Relaxed point defects in Zr15N16 (P-1)

Each is one defect in a periodic cell, named by the atoms that it adds and removes. Nearby atoms may have rearranged, and its site needn't be the most stable one. Unless it was free, the lattice is the bulk crystal's, which may come from another functional.

One Zr vacancy (N48Zr44), relaxed in r2SCAN:
92
Lattice="5.6183 2.4982 -8.176 3.725 5.8499 8.1761 1.8652 -10.8395 8.1802" pbc="T T T"
N 5.575 -0.091 -5.112
Zr 4.708 0.465 -3.107
Zr 6.553 4.536 -3.051
N 5.57 2.522 -2.966
Zr 5.52 -2.533 -2.029
N 6.531 -0.411 -2.021
Zr 7.458 1.74 -2.047
N 7.395 -3.298 -1.06
Zr 6.557 -5.374 -0.983
Zr 2.8 -1.339 -1.04
N 3.749 0.835 -1.02
Zr 4.646 3 -0.953
N 4.696 -2.029 0
Zr 5.587 0.007 -0.011
N 6.506 2.025 -0.003
N 8.435 6.318 -0.002
Zr 0.039 -0.02 0.069
N 1.899 -0.852 0.932
Zr 6.541 -2.976 0.987
N 7.457 -0.844 1.017
Zr 2.789 1.266 1.041
Zr 8.436 1.306 0.991
N 5.708 -5.036 1.076
N 3.816 3.299 1.085
N 6.471 -7.895 1.974
Zr 7.587 -5.867 2.041
Zr 3.677 -1.705 2.011
N 4.684 0.408 2.022
Zr 5.683 2.518 2.019
Zr 7.528 6.636 2.016
N 2.762 -3.734 2.127
N 8.367 -3.747 2.136
N 6.504 4.616 2.129
Zr 4.663 -4.566 3.004
Zr 8.383 3.721 3.012
N 3.78 -6.679 3.072
N 5.607 -2.501 3.066
Zr 6.55 -0.425 3.066
N 7.483 1.644 3.068
N 1.925 1.76 3.085
Zr 5.709 -7.523 4.028
Zr 3.685 0.805 4.02
Zr 9.37 0.843 4.042
N 4.686 -9.579 4.09
N 0.941 -5.411 4.08
N 6.543 -5.425 4.085
Zr 7.46 -3.361 4.139
Zr 1.826 -3.265 4.109
N 2.875 -1.278 4.131
N 8.408 -1.254 4.09
N 4.654 2.917 4.089
Zr 5.588 5.011 4.131
N 3.703 -4.153 5.095
N 9.321 -4.163 5.113
N 5.577 0.005 5.109
N 7.459 4.19 5.08
Zr 2.806 -6.256 5.178
Zr 4.685 -2.095 5.153
Zr 6.537 2.069 5.163
N 4.716 -7.107 6.045
N 2.835 1.24 6.044
N 8.453 1.244 6.052
Zr 3.753 -9.1 6.207
Zr 5.516 -5.036 6.168
N 6.546 -2.92 6.17
Zr 7.478 -0.758 6.175
Zr 3.626 3.313 6.174
N 4.65 5.428 6.172
N 7.389 -5.806 7.115
N 3.724 -1.653 7.15
N 5.5 2.547 7.113
Zr 2.781 -3.81 7.181
Zr 8.374 -3.815 7.207
N 9.356 -1.659 7.172
Zr 4.662 0.48 7.175
N 2.776 -8.816 8.187
N 4.687 -4.527 8.179
Zr 5.593 -2.493 8.176
N 6.492 -0.452 8.178
Zr 8.403 -1.136 9.141
Zr 6.538 -5.459 9.191
N 7.482 -3.319 9.207
N 3.81 0.816 9.236
Zr 4.659 2.917 9.214
Zr 3.73 -4.224 10.177
N 4.686 -2.07 10.199
Zr 5.673 0.064 10.193
Zr 4.686 -7.024 11.175
Zr 6.553 -2.921 11.216
N 5.614 -4.976 11.252
Zr 4.654 -4.551 13.312
N 5.606 -2.485 13.294

One N vacancy (N47Zr45), relaxed in r2SCAN:
92
Lattice="5.6183 2.4982 -8.176 3.725 5.8499 8.1761 1.8652 -10.8395 8.1802" pbc="T T T"
N 5.625 -0.002 -5.113
Zr 6.574 2.095 -5.142
N 5.614 2.503 -3.061
Zr 4.666 0.424 -3.04
Zr 6.56 4.573 -2.992
Zr 5.509 -2.509 -2.007
N 6.537 -0.41 -2.019
Zr 7.482 1.735 -1.985
N 7.387 -3.31 -1.055
Zr 6.44 -5.33 -1.042
Zr 2.775 -1.3 -0.989
N 3.757 0.845 -1.019
Zr 4.662 2.976 -0.986
N 4.7 -2.035 0.001
Zr 5.612 0.001 -0.009
N 6.521 2.037 0.002
N 8.442 6.329 0.008
Zr 6.553 -2.988 0.997
N 1.87 -0.857 1.027
N 7.474 -0.839 1.024
Zr 2.905 1.272 1.036
Zr 8.446 1.322 0.995
N 5.706 -5.028 1.058
N 3.816 3.304 1.059
N 6.555 -7.936 2.032
Zr 3.734 -1.743 1.986
N 4.698 0.409 2.026
Zr 5.711 2.533 2.003
Zr 7.482 6.627 1.994
Zr 7.534 -5.809 2.123
N 2.76 -3.738 2.129
N 8.37 -3.744 2.117
N 6.5 4.612 2.125
Zr 4.668 -4.578 3.02
Zr 6.549 -0.418 3.045
Zr 8.401 3.763 2.993
N 3.764 -6.675 3.079
N 5.613 -2.504 3.064
N 1.894 1.676 3.092
N 7.498 1.67 3.074
Zr 5.634 -7.501 4.039
Zr 3.746 0.847 4.044
Zr 9.377 0.846 4.032
N 6.544 -5.422 4.099
Zr 1.844 -3.338 4.139
Zr 7.455 -3.339 4.149
N 2.802 -1.248 4.09
N 8.404 -1.241 4.087
N 4.674 2.917 4.084
Zr 5.569 5.013 4.141
N 6.532 7.085 4.082
N 3.701 -4.161 5.101
N 9.324 -4.156 5.106
Zr 4.657 -2.074 5.132
N 5.598 0.011 5.116
N 7.436 4.189 5.092
Zr 2.799 -6.268 5.195
Zr 6.547 2.084 5.177
Zr 3.767 -9.123 6.094
N 4.702 -7.108 6.072
N 2.848 1.248 6.065
N 8.424 1.249 6.05
N 4.646 5.421 6.147
Zr 5.503 -5.031 6.165
N 6.517 -2.911 6.166
Zr 7.469 -0.773 6.186
Zr 3.632 3.348 6.181
N 7.384 -5.796 7.12
N 5.509 2.551 7.109
Zr 2.773 -3.818 7.186
Zr 8.394 -3.796 7.193
N 3.739 -1.657 7.156
N 9.329 -1.665 7.158
Zr 4.66 0.489 7.179
Zr 1.888 -10.801 8.18
N 4.695 -4.527 8.18
Zr 5.6 -2.496 8.176
N 6.511 -0.461 8.181
Zr 6.536 -5.477 9.168
N 7.465 -3.324 9.2
Zr 8.454 -1.16 9.164
N 3.827 0.816 9.24
Zr 4.655 2.89 9.165
Zr 3.731 -4.239 10.172
N 4.679 -2.073 10.185
Zr 5.708 0.039 10.179
Zr 4.652 -7.077 11.17
N 5.598 -5.004 11.244
Zr 6.534 -2.915 11.235
N 4.657 0.432 12.26
Zr 4.651 -4.548 13.323
N 5.587 -2.472 13.293
